Relaxed point defects in ScH2Br (R-3m)

Each is one defect in a periodic cell, named by the atoms that it adds and removes. Nearby atoms may have rearranged, and its site needn't be the most stable one. Unless it was free, the lattice is the bulk crystal's, which may come from another functional.

One Sc vacancy (Br18H36Sc17), relaxed in r2SCAN:
71
Lattice="5.2525 9.0975 0 0 -18.1951 0 -3.5016 20.2168 -10.2625" pbc="T T T"
Br 0.04 6.029 -8.517
Br -1.73 9.039 -8.506
Br -0.005 12.101 -8.466
Br -1.729 15.114 -8.505
Br 1.772 15.053 -8.464
Br 1.795 21.168 -8.508
Br -1.662 2.975 -8.426
Br 1.82 9.061 -8.408
Br 0.001 18.149 -8.436
H 1.773 12.705 -6.819
Sc 1.773 5.01 -6.661
Sc 1.824 17.096 -6.659
Sc -1.805 -1.132 -6.632
Sc 0.09 2.062 -6.636
Sc -1.617 4.996 -6.65
Sc 0.064 8.108 -6.639
Sc -1.672 11.064 -6.641
Sc -0.079 14.07 -6.644
H 0.093 4.037 -6.477
H -1.698 6.999 -6.47
H 1.748 6.97 -6.451
H -1.795 13.11 -6.475
H 0.009 16.136 -6.395
H 1.747 19.129 -6.4
H -0.092 10.006 -6.327
H 1.779 12.88 -6.066
H -1.764 -3.101 -5.712
H -0.358 0.166 -5.709
H 1.755 3.015 -5.702
H 0.024 5.984 -5.701
H -1.821 8.965 -5.695
H 1.785 15.063 -5.706
H -1.485 3.075 -5.644
H 1.821 8.842 -5.642
H -0.212 12.233 -5.643
H -0.007 -4.032 -4.588
H 1.681 -1.055 -4.621
H 0.075 2.003 -4.567
H 3.478 1.95 -4.573
H 1.758 5.018 -4.583
H -0.014 8.026 -4.572
H 3.522 7.964 -4.569
H 3.529 14.135 -4.588
H 1.751 11.092 -4.49
H -0.008 -8.134 -3.853
H 1.752 -5.082 -3.921
H 3.488 -2.06 -3.875
H 1.745 0.961 -3.855
H 0.009 4.009 -3.864
H 3.501 4.002 -3.872
H 1.747 7.03 -3.859
H 3.507 10.066 -3.922
H -0.009 -2.062 -3.846
Sc 0.018 -6.133 -3.666
Sc 1.741 -3.07 -3.669
Sc -0.028 -0.031 -3.684
Sc 3.499 -0.042 -3.664
Sc 1.753 2.983 -3.651
Sc 0.001 6.028 -3.656
Sc 1.743 9.087 -3.674
Sc 3.49 12.075 -3.668
Sc 3.498 6.026 -3.648
Br -0.006 -10.149 -1.795
Br 1.758 -7.113 -1.754
Br 0.005 -4.09 -1.805
Br 3.494 -4.083 -1.806
Br 1.744 -1.05 -1.814
Br -0.007 1.975 -1.8
Br 3.501 1.978 -1.793
Br 1.749 5.012 -1.789
Br 3.498 8.058 -1.801
